Relaxed structures: MgLi2SnS4

In MgLi2SnS4, every Sn atom was replaced by Si, Ti, Ge or Pb. Each began in the structure of MgLi2SnS4, and the atoms and the lattice relaxed within its symmetry.

MgLi2SnS4 (I-42m), relaxed in PBEsol (VASP):
{"group": "I-42m", "cell": {"a": 5.548, "c": 11.293}, "sites": [["Li", "4d", 0, 0.5, 0.25], ["Mg", "2a", 0, 0, 0], ["S", "8i", 0.246, 0.246, 0.6274], ["Sn", "2b", 0, 0, 0.5]]}

MgLi2SnS4 (I-42m), relaxed in r2SCAN (GPAW):
{"group": "I-42m", "cell": {"a": 5.572, "c": 11.41}, "sites": [["Li", "4d", 0, 0.5, 0.25], ["Mg", "2a", 0, 0, 0], ["S", "8i", 0.2453, 0.2453, 0.6253], ["Sn", "2b", 0, 0, 0.5]]}

MgLi2SnS4 (I-42m), relaxed in r2SCAN-L (VASP):
{"group": "I-42m", "cell": {"a": 5.537, "c": 11.303}, "sites": [["Li", "4d", 0, 0.5, 0.25], ["Mg", "2a", 0, 0, 0], ["S", "8i", 0.2472, 0.2472, 0.6269], ["Sn", "2b", 0, 0, 0.5]]}

MgLi2SnS4 (I-42m), relaxed in PBEsol+D3(BJ) (SIESTA):
{"group": "I-42m", "cell": {"a": 5.537, "c": 11.076}, "sites": [["Li", "4d", 0, 0.5, 0.25], ["Mg", "2a", 0, 0, 0], ["S", "8i", 0.2474, 0.2474, 0.631], ["Sn", "2b", 0, 0, 0.5]]}

MgLi2SiS4 (I-42m), relaxed in r2SCAN (GPAW):
{"group": "I-42m", "cell": {"a": 5.4, "c": 11.027}, "sites": [["Li", "4d", 0, 0.5, 0.25], ["Mg", "2a", 0, 0, 0], ["S", "8i", 0.2234, 0.2234, 0.6173], ["Si", "2b", 0, 0, 0.5]]}

MgLi2SiS4 (I-42m), relaxed in r2SCAN-L (VASP):
{"group": "I-42m", "cell": {"a": 5.36, "c": 10.887}, "sites": [["Li", "4d", 0, 0.5, 0.25], ["Mg", "2a", 0, 0, 0], ["S", "8i", 0.224, 0.224, 0.6184], ["Si", "2b", 0, 0, 0.5]]}

MgLi2TiS4 (I-42m), relaxed in r2SCAN (GPAW):
{"group": "I-42m", "cell": {"a": 5.525, "c": 11.226}, "sites": [["Li", "4d", 0, 0.5, 0.25], ["Mg", "2a", 0, 0, 0], ["S", "8i", 0.2351, 0.2351, 0.6192], ["Ti", "2b", 0, 0, 0.5]]}

MgLi2TiS4 (I-42m), relaxed in r2SCAN-L (VASP):
{"group": "I-42m", "cell": {"a": 5.489, "c": 11.088}, "sites": [["Li", "4d", 0, 0.5, 0.25], ["Mg", "2a", 0, 0, 0], ["S", "8i", 0.2361, 0.2361, 0.6206], ["Ti", "2b", 0, 0, 0.5]]}

MgLi2TiS4 (I-42m), relaxed in HSE06 (VASP):
{"group": "I-42m", "cell": {"a": 5.505, "c": 11.209}, "sites": [["Li", "4d", 0, 0.5, 0.25], ["Mg", "2a", 0, 0, 0], ["S", "8i", 0.2343, 0.2343, 0.6193], ["Ti", "2b", 0, 0, 0.5]]}

MgLi2GeS4 (I-42m), relaxed in PBEsol (VASP) (doubtful):
{"group": "I-42m", "cell": {"a": 5.43, "c": 11.029}, "sites": [["Ge", "2b", 0, 0, 0.5], ["Li", "4d", 0, 0.5, 0.25], ["Mg", "2a", 0, 0, 0], ["S", "8i", 0.2308, 0.2308, 0.6222]]}

MgLi2GeS4 (I-42m), relaxed in r2SCAN (GPAW):
{"group": "I-42m", "cell": {"a": 5.453, "c": 11.147}, "sites": [["Ge", "2b", 0, 0, 0.5], ["Li", "4d", 0, 0.5, 0.25], ["Mg", "2a", 0, 0, 0], ["S", "8i", 0.2306, 0.2306, 0.6205]]}

MgLi2GeS4 (I-42m), relaxed in r2SCAN-L (VASP):
{"group": "I-42m", "cell": {"a": 5.422, "c": 11.031}, "sites": [["Ge", "2b", 0, 0, 0.5], ["Li", "4d", 0, 0.5, 0.25], ["Mg", "2a", 0, 0, 0], ["S", "8i", 0.2321, 0.2321, 0.6219]]}

MgLi2GeS4 (I-42m), relaxed in HSE06 (VASP):
{"group": "I-42m", "cell": {"a": 5.44, "c": 11.121}, "sites": [["Ge", "2b", 0, 0, 0.5], ["Li", "4d", 0, 0.5, 0.25], ["Mg", "2a", 0, 0, 0], ["S", "8i", 0.2303, 0.2303, 0.6204]]}

MgLi2PbS4 (I-42m), relaxed in r2SCAN (GPAW):
{"group": "I-42m", "cell": {"a": 5.64, "c": 11.476}, "sites": [["Li", "4d", 0, 0.5, 0.25], ["Mg", "2a", 0, 0, 0], ["Pb", "2b", 0, 0, 0.5], ["S", "8i", 0.2465, 0.2465, 0.1289]]}

MgLi2PbS4 (I-42m), relaxed in r2SCAN-L (VASP):
{"group": "I-42m", "cell": {"a": 5.612, "c": 11.349}, "sites": [["Li", "4d", 0, 0.5, 0.25], ["Mg", "2a", 0, 0, 0], ["Pb", "2b", 0, 0, 0.5], ["S", "8i", 0.2439, 0.2439, 0.1309]]}

MgLi2PbS4 (I-42m), relaxed in HSE06 (VASP):
{"group": "I-42m", "cell": {"a": 5.622, "c": 11.455}, "sites": [["Li", "4d", 0, 0.5, 0.25], ["Mg", "2a", 0, 0, 0], ["Pb", "2b", 0, 0, 0.5], ["S", "8i", 0.2474, 0.2474, 0.1286]]}

MgLi2PbS4 (I-42m), relaxed in PBEsol+D3(BJ) (SIESTA):
{"group": "I-42m", "cell": {"a": 5.609, "c": 11.073}, "sites": [["Li", "4d", 0, 0.5, 0.25], ["Mg", "2a", 0, 0, 0], ["Pb", "2b", 0, 0, 0.5], ["S", "8i", 0.2443, 0.2443, 0.1351]]}

MgLi2GeS4 (I-42m), held on the lattice of MgLi2SnS4, relaxed in PBEsol (VASP):
{"group": "I-42m", "cell": {"a": 5.548, "c": 11.293}, "sites": [["Ge", "2b", 0, 0, 0.5], ["Li", "4d", 0, 0.5, 0.25], ["Mg", "2a", 0, 0, 0], ["S", "8i", 0.2293, 0.2293, 0.6191]]}

MgLi2GeS4 (I-42m), held on the lattice of MgLi2SnS4, relaxed in r2SCAN (GPAW):
{"group": "I-42m", "cell": {"a": 5.572, "c": 11.41}, "sites": [["Ge", "2b", 0, 0, 0.5], ["Li", "4d", 0, 0.5, 0.25], ["Mg", "2a", 0, 0, 0], ["S", "8i", 0.2289, 0.2289, 0.6175]]}

MgLi2GeS4 (I-42m), held on the lattice of MgLi2SnS4, relaxed in r2SCAN-L (VASP):
{"group": "I-42m", "cell": {"a": 5.537, "c": 11.302}, "sites": [["Ge", "2b", 0, 0, 0.5], ["Li", "4d", 0, 0.5, 0.25], ["Mg", "2a", 0, 0, 0], ["S", "8i", 0.2306, 0.2306, 0.6189]]}

MgLi2GeS4 (I-42m), held on the lattice of MgLi2SnS4, relaxed in HSE06 (VASP):
{"group": "I-42m", "cell": {"a": 5.561, "c": 11.388}, "sites": [["Ge", "2b", 0, 0, 0.5], ["Li", "4d", 0, 0.5, 0.25], ["Mg", "2a", 0, 0, 0], ["S", "8i", 0.2287, 0.2287, 0.6173]]}
